Relaxed point defects in Ni7PdSi8 (P-1)

Each is one defect in a periodic cell, named by the atoms that it adds and removes. Nearby atoms may have rearranged, and its site needn't be the most stable one. Unless it was free, the lattice is the bulk crystal's, which may come from another functional.

Zn in place of one Ni atom (Ni27Pd4Si32Zn), relaxed in r2SCAN:
64
Lattice="-4.1295 3.8364 6.7276 4.1574 -3.8354 6.72 7.0191 7.6162 -0.0012" pbc="T T T"
Si 3.716 4.803 0.839
Si 0.278 0.946 0.881
Si 3.224 2.802 2.531
Ni 2.211 4.99 2.54
Ni 4.457 6.425 2.547
Ni 5.702 8.773 2.53
Ni 0.969 2.561 2.562
Si 6.735 6.681 2.561
Si 3.826 4.761 4.148
Ni 1.325 -1.175 4.171
Si 4.751 0.421 4.157
Si 0.288 0.983 4.216
Ni 2.54 1.206 4.193
Ni 4.839 2.657 4.214
Si 0.651 4.191 4.188
Si 8.335 4.167 4.173
Ni 6.11 5.013 4.153
Si 4.167 8.064 4.174
Pd 5.132 -1.248 5.844
Si 2.779 -0.422 5.822
Si 3.148 2.888 5.759
Si 6.468 3.465 5.788
Si 2.135 7.221 5.816
Ni 6.375 1.167 5.852
Ni 0.909 2.622 5.868
Ni 8.616 2.598 5.857
Si -1.293 3.466 5.888
Ni 9.846 4.927 5.874
Ni 2.166 4.968 5.865
Pd 4.496 6.401 5.883
Si 6.844 6.597 5.888
Ni 5.725 8.809 5.864
Ni 1.325 -1.195 7.595
Si 4.908 0.26 7.643
Si 0.22 0.992 7.568
Pd 2.589 1.223 7.568
Zn 4.918 2.633 7.566
Ni -2.799 2.693 7.576
Si 8.318 4.149 7.566
Si 0.646 4.188 7.571
Si 3.739 4.82 7.616
Ni 6.089 4.938 7.584
Ni -1.56 5.026 7.586
Ni 0.682 6.454 7.599
Si 4.275 8.042 7.629
Pd 1.93 8.853 7.563
Si -1.28 3.461 9.249
Ni 4.491 6.399 9.246
Si 6.743 6.601 9.231
Si 2.919 -0.44 9.288
Ni 0.91 2.619 9.268
Si 6.477 3.459 9.342
Ni 2.173 4.99 9.282
Si 2.277 7.215 9.293
Ni 5.726 8.795 9.27
Si 3.139 2.904 9.365
Ni 1.349 -1.151 10.905
Si 0.312 0.929 10.869
Ni 2.599 1.178 10.901
Ni 4.845 2.633 10.863
Si 3.841 4.822 10.929
Ni 6.094 5.045 10.946
Si 3.357 2.798 12.59
Si 6.782 6.684 12.568

Zn in place of one Pd atom (Ni28Pd3Si32Zn), relaxed in r2SCAN:
64
Lattice="-4.1295 3.8364 6.7276 4.1574 -3.8354 6.72 7.0191 7.6162 -0.0012" pbc="T T T"
Si 3.709 4.813 0.835
Si 0.275 0.949 0.876
Ni 0.96 2.588 2.521
Si 3.216 2.796 2.505
Ni 2.196 4.994 2.533
Ni 5.701 8.775 2.53
Ni 4.438 6.436 2.56
Si 6.72 6.671 2.568
Si 3.804 4.719 4.103
Ni 1.323 -1.18 4.16
Si 4.756 0.41 4.155
Si 0.299 1.002 4.206
Ni 2.555 1.225 4.195
Ni 4.842 2.65 4.188
Si 0.669 4.185 4.197
Si 8.303 4.158 4.185
Ni 6.079 5.013 4.221
Si 4.112 8.069 4.151
Si 2.772 -0.417 5.815
Ni 6.36 1.16 5.847
Si 3.248 2.868 5.843
Si 2.144 7.234 5.805
Pd 5.126 -1.232 5.88
Ni 0.949 2.628 5.863
Ni 8.594 2.601 5.859
Si -1.259 3.447 5.881
Si 6.381 3.42 5.879
Ni 9.839 4.932 5.868
Ni 2.258 4.975 5.873
Zn 4.506 6.338 5.877
Si 6.878 6.632 5.879
Ni 5.707 8.756 5.855
Ni 6.081 5.004 7.543
Ni 1.318 -1.193 7.603
Si 4.892 0.397 7.626
Si 0.197 1.007 7.57
Pd 2.551 1.212 7.569
Ni -2.798 2.702 7.57
Ni 4.854 2.666 7.572
Si 0.683 4.182 7.563
Si 8.32 4.153 7.568
Ni -1.545 5.014 7.581
Ni 0.7 6.448 7.594
Si 4.277 8.065 7.649
Pd 1.929 8.853 7.566
Si 3.784 4.726 7.654
Si 6.386 3.441 9.236
Ni 4.484 6.408 9.229
Si 6.739 6.612 9.244
Si 2.915 -0.437 9.296
Ni 0.939 2.622 9.273
Si 3.221 2.858 9.306
Si -1.257 3.464 9.255
Ni 2.201 4.97 9.282
Si 2.273 7.214 9.308
Ni 5.729 8.803 9.296
Ni 1.344 -1.155 10.921
Si 0.329 0.947 10.888
Ni 2.615 1.183 10.907
Ni 4.859 2.626 10.888
Si 3.834 4.812 10.931
Ni 6.078 5.04 10.913
Si 3.353 2.797 12.602
Si 6.76 6.689 12.565

Zn in place of one Si atom (Ni28Pd4Si31Zn), relaxed in r2SCAN:
64
Lattice="-4.1295 3.8364 6.7276 4.1574 -3.8354 6.72 7.0191 7.6162 -0.0012" pbc="T T T"
Si 3.646 4.836 0.842
Si 0.285 0.978 0.882
Si 3.183 2.813 2.526
Ni 4.449 6.443 2.55
Ni 5.707 8.756 2.548
Ni 0.956 2.49 2.624
Ni 2.247 5.008 2.627
Si 6.734 6.665 2.567
Ni 1.33 -1.175 4.184
Si 4.769 0.414 4.179
Si 0.308 0.974 4.242
Ni 2.573 1.202 4.232
Ni 4.832 2.653 4.186
Si 0.655 4.183 4.161
Si 8.304 4.16 4.189
Si 3.838 4.751 4.175
Ni 6.109 4.998 4.183
Si 4.132 8.057 4.156
Pd 5.128 -1.314 5.789
Si 2.822 -0.433 5.847
Ni 6.399 1.177 5.78
Ni 0.939 2.64 5.848
Si 2.126 7.22 5.821
Ni 8.604 2.609 5.857
Si 3.252 2.848 5.865
Si 6.379 3.433 5.881
Si -1.276 3.477 5.871
Ni 9.842 4.908 5.86
Ni 2.188 4.95 5.868
Pd 4.483 6.417 5.89
Si 6.838 6.609 5.888
Ni 5.716 8.82 5.86
Ni 1.317 -1.197 7.597
Zn 4.948 0.356 7.622
Si 0.197 1.028 7.567
Pd 2.52 1.209 7.566
Ni -2.803 2.702 7.577
Ni 4.852 2.747 7.572
Si 0.665 4.18 7.569
Si 8.335 4.155 7.565
Si 3.795 4.768 7.604
Ni -1.553 5.024 7.583
Ni 6.114 5.005 7.579
Ni 0.666 6.452 7.601
Si 4.251 8.055 7.63
Pd 1.897 8.849 7.567
Si 6.393 3.433 9.246
Ni 4.476 6.408 9.238
Si 6.733 6.613 9.233
Si 2.949 -0.45 9.263
Ni 0.938 2.635 9.287
Si 3.234 2.851 9.269
Si -1.263 3.475 9.263
Ni 2.206 4.967 9.263
Si 2.263 7.211 9.294
Ni 5.713 8.806 9.272
Si 0.321 0.92 10.844
Ni 1.346 -1.155 10.895
Ni 2.622 1.168 10.863
Ni 4.84 2.633 10.885
Si 3.848 4.814 10.908
Ni 6.091 5.03 10.918
Si 3.324 2.822 12.599
Si 6.774 6.669 12.566
